Relaxed structures: Fm-3m Pt(110) on Im-3m W(110)

2 cells of Pt(110) on 3 of W(110), with [1-10] along [1-1-1]; the film is strained by −1.7% and −1.7% in the plane and +3.1% along its normal. The learned potential PET-MAD placed the film on the substrate, for up to three pairs of terminations. DFT then relaxed up to 6 Å on each side of the interface, with the rest of the substrate held and the rest of the film rigid, and the same atoms of each slab alone.

The strained slab of Fm-3m Pt(110) alone (Pt18), relaxed in r2SCAN+rVV10:
18
Lattice="2.7356 0 0 0 7.7376 0 0 0 25.6" pbc="T T F"
Pt 2.734 1.929 7.255
Pt 2.734 5.797 7.255
Pt 1.365 3.863 8.495
Pt 1.365 7.732 8.495
Pt 2.731 1.928 10.001
Pt 2.731 5.797 10.001
Pt 1.362 3.862 11.391
Pt 1.362 7.731 11.391
Pt 2.73 1.928 12.806
Pt 2.73 5.797 12.806
Pt 1.363 3.863 14.217
Pt 1.363 7.732 14.217
Pt 2.733 1.93 15.655
Pt 2.733 5.799 15.655
Pt 1.367 3.864 17.158
Pt 1.367 7.732 17.158
Pt 0.003 1.929 18.412
Pt 0.003 5.798 18.412
